Relaxed surfaces of Ag16BiAl15Se8S24 (P1)

Miller indices refer to the conventional cell with roughly a = 11.9 Å, b = 12.9 Å, c = 11.7 Å, alpha = 117.0°, beta = 61.4°, gamma = 102.5°. A slab's termination, or an adsorbate's site, needn't be the most stable one. Unless it was free, the lattice is the bulk crystal's, which may come from another functional.

A (110) slab (32 Ag, 30 Al, 2 Bi, 48 S and 16 Se atoms), relaxed in r2SCAN with the first 54 atoms held:
128
Lattice="11.682 0 0 -0.0024 15.648 0 0 0 28.5213" pbc="T T F"
S 0.274 0.067 11.296
Ag 4.233 1.966 11.307
Al 4.279 6.018 11.324
Al 10.093 5.979 11.333
S 5.49 7.927 11.315
S 11.286 7.903 11.343
Al 10.175 9.881 11.318
Ag 4.265 13.654 11.376
Ag 10.221 13.801 11.44
Al 4.267 9.836 11.476
S 5.726 11.577 11.526
S 11.589 11.636 11.575
S 8.51 1.613 12.936
Se 8.64 9.814 13.147
Al 7.113 15.534 13.058
Ag 7.161 7.565 13.237
Ag 1.309 7.708 13.244
S 8.317 13.605 13.187
Al 1.448 15.569 13.232
Ag 1.555 3.9 13.263
S 8.97 5.737 13.285
S 3.141 5.887 13.276
Al 1.332 11.7 13.344
Al 7.148 11.67 13.285
S 2.573 13.605 13.279
Ag 7.262 3.776 13.399
Se 2.858 9.867 13.391
S 2.843 1.696 13.462
Se 11.636 15.481 15.105
Se 5.778 15.576 15.06
Al 4.256 1.758 15.238
Bi 9.901 1.949 15.217
S 5.456 3.69 15.227
S 11.636 3.99 15.24
Al 4.317 5.663 15.204
Al 10.252 5.75 15.169
Ag 9.915 13.426 15.157
Ag 10.144 9.722 15.346
S 6.022 11.541 15.254
S 0.134 11.637 15.264
Ag 4.212 13.404 15.263
S 5.78 7.387 15.402
S 11.546 7.574 15.365
Ag 4.446 9.54 15.561
Se 8.67 5.555 16.967
Se 2.829 5.682 17.069
S 2.428 9.405 17.137
S 3.117 1.585 17.203
Ag 7.05 3.419 17.227
Al 7.196 7.418 17.172
Al 1.245 7.479 17.15
S 8.367 9.361 17.176
Al 7.229 11.32 17.155
Al 1.332 11.375 17.165
Se 0.079 8.469 6.877
Se 5.814 8.426 6.96
Bi 3.876 10.1 7.2
S 0.384 4.316 7.302
S 6.191 4.328 7.31
S 5.569 12.135 7.336
S 11.41 12.184 7.279
S 5.821 0.21 7.538
S 11.633 0.212 7.643
Ag 4.765 6.263 7.938
Al 10.696 10.163 7.927
Ag 10.693 6.303 7.954
Al 4.748 14.03 8.041
Ag 4.686 2.567 8.055
Ag 10.514 2.608 8.058
Al 10.564 14.031 8.153
Al 1.409 4.228 9.22
Al 7.214 4.222 9.229
Ag 7.056 7.96 9.218
Se 2.74 14.002 9.193
Al 1.406 0.367 9.349
Al 7.183 0.35 9.319
S 8.386 2.228 9.269
Ag 1.152 7.998 9.252
Ag 7.062 11.652 9.339
Se 8.565 13.986 9.303
S 2.602 2.246 9.36
S 9.026 10.008 9.376
Ag 1.187 11.779 9.355
S 8.696 5.976 9.544
S 2.833 6.003 9.567
S 2.951 9.967 9.635
Ag 10.224 1.971 11.052
S 5.891 0.002 11.167
Se 5.787 4.171 11.207
Se 11.662 4.177 11.188
S 8.71 13.007 17.335
Ag 7.23 15.038 17.295
Ag 1.498 15.207 17.319
Ag 1.342 3.451 17.356
S 2.848 13.047 17.359
S 8.652 1.493 17.618
Se 5.743 11.248 19.036
S 11.228 15.051 19.047
Al 4.283 1.317 19.144
S 0.092 7.248 19.083
S 6.006 7.255 19.089
Se 11.565 11.259 19.062
S 5.394 15.038 19.081
Ag 3.977 9.233 19.24
S 11.387 3.17 19.284
Ag 10.01 5.377 19.28
Ag 9.823 9.213 19.338
Al 4.169 13.08 19.262
Al 10.004 13.094 19.258
Al 10.044 1.267 19.354
S 5.591 3.209 19.358
Ag 4.219 5.425 19.378
Al 1.634 3.263 20.336
Al 7.515 3.216 20.429
Ag 1.545 14.613 20.386
Ag 7.426 14.766 20.442
Al 1.781 7.123 20.517
Al 7.659 7.129 20.559
Ag 2.008 10.894 20.723
Ag 7.843 10.904 20.739
Se 2.792 1.387 20.996
S 2.44 5.111 21.221
S 8.343 5.107 21.215
S 3.172 13.019 21.196
S 8.983 13.051 21.176
Se 8.686 1.425 21.313
S 2.872 8.685 21.448
S 8.689 8.707 21.536

A (1-10) slab (32 Ag, 30 Al, 2 Bi, 48 S and 16 Se atoms), relaxed in r2SCAN with the first 60 atoms held:
128
Lattice="11.682 0 0 0.1189 15.7178 0 0 0 28.5709" pbc="T T F"
Ag 7.385 14.732 11.234
Al 7.234 3.308 11.304
S 0.393 5.079 11.332
S 5.998 5.192 11.256
Ag 7.329 10.981 11.318
S 5.625 12.892 11.349
Se 0.076 1.264 11.428
Al 1.569 3.138 11.354
Al 1.535 7.043 11.369
Al 7.265 7.07 11.427
S 5.884 8.857 11.368
S 11.511 12.922 11.37
Ag 1.675 14.742 11.437
Se 5.899 1.318 11.519
S 8.629 3.579 13.014
S 2.962 3.062 13.142
Ag 10.323 5.515 13.136
Ag 4.352 5.232 13.225
S 2.706 7.207 13.305
S 8.448 7.249 13.345
Ag 10.466 8.832 13.344
Al 10.287 12.926 13.285
Al 4.514 13.088 13.317
S 8.906 14.67 13.265
Al 4.375 1.298 13.357
Se 2.978 11.26 13.408
S 3.355 15.043 13.356
Bi 10.02 1.335 13.546
Ag 4.482 9.062 13.506
Se 8.879 11.021 13.482
S 11.746 13.027 15.025
S 5.928 12.984 15.088
Ag 7.381 3.305 15.209
Ag 1.57 15.078 15.214
Ag 7.288 15.178 15.184
S 5.575 1.475 15.281
Ag 1.674 3.45 15.321
Al 1.568 7.397 15.254
Al 7.353 7.392 15.31
S 0.36 9.31 15.31
Al 7.353 11.226 15.304
Al 1.486 11.282 15.269
Se 5.873 5.525 15.402
Se 0.059 5.553 15.382
S 6.155 9.308 15.407
S 0.073 1.489 15.581
S 2.996 7.338 17.009
S 8.813 7.325 17.05
Ag 10.285 13.356 17.081
Al 4.436 1.669 17.245
S 9.089 3.588 17.152
Al 10.212 5.553 17.225
Ag 10.233 9.462 17.167
Ag 4.254 9.57 17.18
S 2.655 11.548 17.188
S 8.593 11.456 17.196
Ag 4.559 13.305 17.232
S 3.259 3.609 17.302
Al 4.398 5.565 17.264
Se 8.908 15.622 17.29
S 5.857 4.454 6.912
S 11.687 4.434 7.048
S 0.326 0.831 7.342
S 6.149 0.827 7.321
S 11.335 8.773 7.388
S 5.59 8.786 7.49
Se 5.904 12.839 7.566
Se 11.767 12.825 7.568
Ag 0.83 6.646 7.825
Ag 6.708 6.609 7.827
Al 6.845 2.866 7.917
Al 1.042 2.844 7.995
Ag 1.287 10.37 8.176
Ag 7.149 10.473 8.229
Al 1.255 14.698 8.216
Al 7.063 14.71 8.26
Ag 4.609 4.949 9.04
Ag 10.229 1.165 9.215
Ag 10.498 4.953 9.217
Ag 4.464 1.062 9.256
Al 10.361 8.821 9.335
S 3.144 14.621 9.335
S 9.013 14.639 9.279
S 2.739 2.968 9.418
S 8.47 3.024 9.411
Al 4.599 8.859 9.43
Al 4.432 12.703 9.429
Se 2.985 7.042 9.487
S 3.304 10.79 9.5
S 9.179 10.81 9.543
Al 10.316 12.722 9.453
Se 8.783 6.995 9.567
S 11.733 8.74 11.2
Ag 1.406 10.889 11.236
Al 10.399 1.702 17.367
Se 3.041 15.551 17.391
S 5.898 1.69 18.981
S 11.402 5.698 19.147
Al 1.528 11.747 19.139
Al 7.424 11.741 19.12
S 0.342 13.644 19.069
S 6.249 13.64 19.109
S 0.013 1.691 19.21
S 5.595 5.75 19.179
Ag 1.701 7.391 19.203
Ag 7.431 7.584 19.227
Se 5.934 9.817 19.168
Ag 7.593 3.676 19.295
Se 0.216 9.699 19.272
Al 1.577 15.605 19.348
Al 7.451 15.624 19.256
Ag 1.738 3.631 19.436
Al 9.859 9.733 20.354
Ag 4.161 13.948 20.403
Ag 9.982 13.968 20.386
Ag 3.933 1.907 20.619
Al 9.744 5.867 20.608
Ag 9.629 1.995 20.727
Al 3.958 5.809 20.681
S 8.812 11.571 20.876
S 2.862 11.738 20.96
S 9.025 7.895 21.244
S 2.64 15.661 21.247
S 8.437 15.65 21.199
S 3.099 7.778 21.297
Bi 4.546 9.914 21.46
Se 2.935 4.089 21.721
Se 8.621 4.216 21.657
